Relaxed surfaces of Pd5Ni (P4/mmm)

Miller indices refer to the conventional cell with roughly a = 2.7 Å, c = 22.7 Å. A slab's termination, or an adsorbate's site, needn't be the most stable one. Unless it was free, the lattice is the bulk crystal's, which may come from another functional.

A (106) slab (10 Ni and 50 Pd atoms, net moment 28.6 μB), relaxed in r2SCAN:
60
Lattice="2.7546 0 0 0 28.0016 0 0 0 23.521" pbc="T T F"
Pd 1.377 3.505 7.208
Pd 0 5.945 7.239
Ni 0 1.316 7.339
Pd 1.377 8.344 7.258
Pd 0 10.725 7.28
Pd 1.377 13.101 7.324
Pd 1.377 22.27 7.277
Pd 0 15.494 7.402
Pd 1.377 17.933 7.44
Ni 0 20.096 7.396
Pd 0 24.718 7.36
Pd 1.377 27.162 7.382
Pd 1.377 1.924 9.433
Pd 0 4.336 9.473
Pd 1.377 6.729 9.503
Pd 0 9.116 9.531
Ni 0 18.483 9.53
Pd 1.377 20.7 9.492
Ni 0 27.711 9.471
Pd 1.377 11.501 9.555
Pd 0 13.89 9.625
Pd 0 23.114 9.566
Pd 1.377 25.521 9.635
Pd 1.377 16.289 9.685
Pd 1.377 0.267 11.586
Pd 1.377 19.048 11.644
Pd 0 2.71 11.706
Pd 1.377 5.108 11.733
Ni 0 26.107 11.736
Pd 0 7.497 11.761
Pd 1.377 9.887 11.788
Pd 0 12.284 11.815
Ni 0 16.889 11.785
Pd 0 21.498 11.761
Pd 1.377 14.727 11.935
Pd 1.377 23.948 11.877
Pd 1.377 26.707 13.836
Pd 0 1.104 13.896
Pd 1.377 17.475 13.886
Pd 1.377 3.494 13.966
Pd 0 5.879 13.99
Pd 1.377 8.266 14.018
Pd 0 10.658 14.048
Ni 0 15.284 14.05
Pd 0 19.882 13.955
Pd 1.377 22.296 14.029
Ni 0 24.513 13.991
Pd 1.377 13.07 14.088
Pd 1.377 15.834 16.139
Ni 0 22.9 16.125
Pd 1.377 25.063 16.081
Pd 0 27.502 16.119
Pd 1.377 1.893 16.197
Pd 0 4.269 16.241
Ni 0 13.678 16.182
Pd 0 18.278 16.161
Pd 1.377 20.726 16.244
Pd 1.377 6.65 16.263
Pd 0 9.049 16.282
Pd 1.377 11.49 16.313

A (001) slab (2 Ni and 10 Pd atoms, net moment 5.3 μB), relaxed in r2SCAN with the first 6 atoms held:
12
Lattice="2.7546 0 0 0 2.7546 0 0 0 34.9038" pbc="T T F"
Pd 0 0 13.041
Pd 1.377 1.377 15.045
Ni 0 0 16.721
Pd 1.377 1.377 18.397
Pd 0 0 20.402
Pd 1.377 1.377 22.408
Pd 1.377 1.377 7.175
Pd 0 0 9.109
Pd 1.377 1.377 11.063
Ni 0 0 24.09
Pd 1.377 1.377 25.751
Pd 0 0 27.722

A (102) slab (8 Ni and 40 Pd atoms, net moment 22.5 μB), relaxed in r2SCAN:
48
Lattice="2.7546 0 0 0 23.2653 0 0 0 25.7953" pbc="T T F"
Pd 0 14.575 7.173
Pd 1.377 12.367 7.972
Ni 0 18.341 8.228
Pd 1.377 1.148 8.261
Pd 1.377 16.32 8.785
Pd 1.377 4.079 8.941
Pd 0 10.211 8.857
Pd 0 22.113 8.927
Pd 1.377 8.047 9.736
Pd 1.377 19.871 9.656
Pd 0 14.057 9.751
Ni 0 2.311 10.056
Ni 0 17.744 10.513
Pd 0 5.85 10.553
Pd 1.377 11.811 10.653
Pd 1.377 0.34 10.855
Pd 1.377 15.74 11.492
Pd 0 9.634 11.57
Pd 0 21.331 11.6
Pd 1.377 3.703 11.68
Pd 1.377 19.023 12.304
Pd 1.377 7.419 12.426
Pd 0 13.435 12.375
Ni 0 1.662 12.587
Ni 0 17.037 13.208
Pd 0 5.264 13.421
Pd 1.377 11.28 13.369
Pd 1.377 22.941 13.491
Pd 1.377 14.996 14.115
Pd 0 9.065 14.226
Pd 0 20.634 14.195
Pd 1.377 2.959 14.304
Pd 1.377 18.359 14.94
Pd 1.377 6.888 15.143
Pd 0 12.849 15.243
Ni 0 0.955 15.282
Ni 0 16.388 15.739
Pd 0 4.642 16.044
Pd 1.377 10.653 16.059
Pd 1.377 22.094 16.14
Pd 0 8.488 16.939
Pd 1.377 14.621 16.854
Pd 0 19.852 16.868
Pd 1.377 2.379 17.01
Pd 1.377 17.551 17.534
Ni 0 0.358 17.567
Pd 1.377 6.332 17.823
Pd 0 4.124 18.623
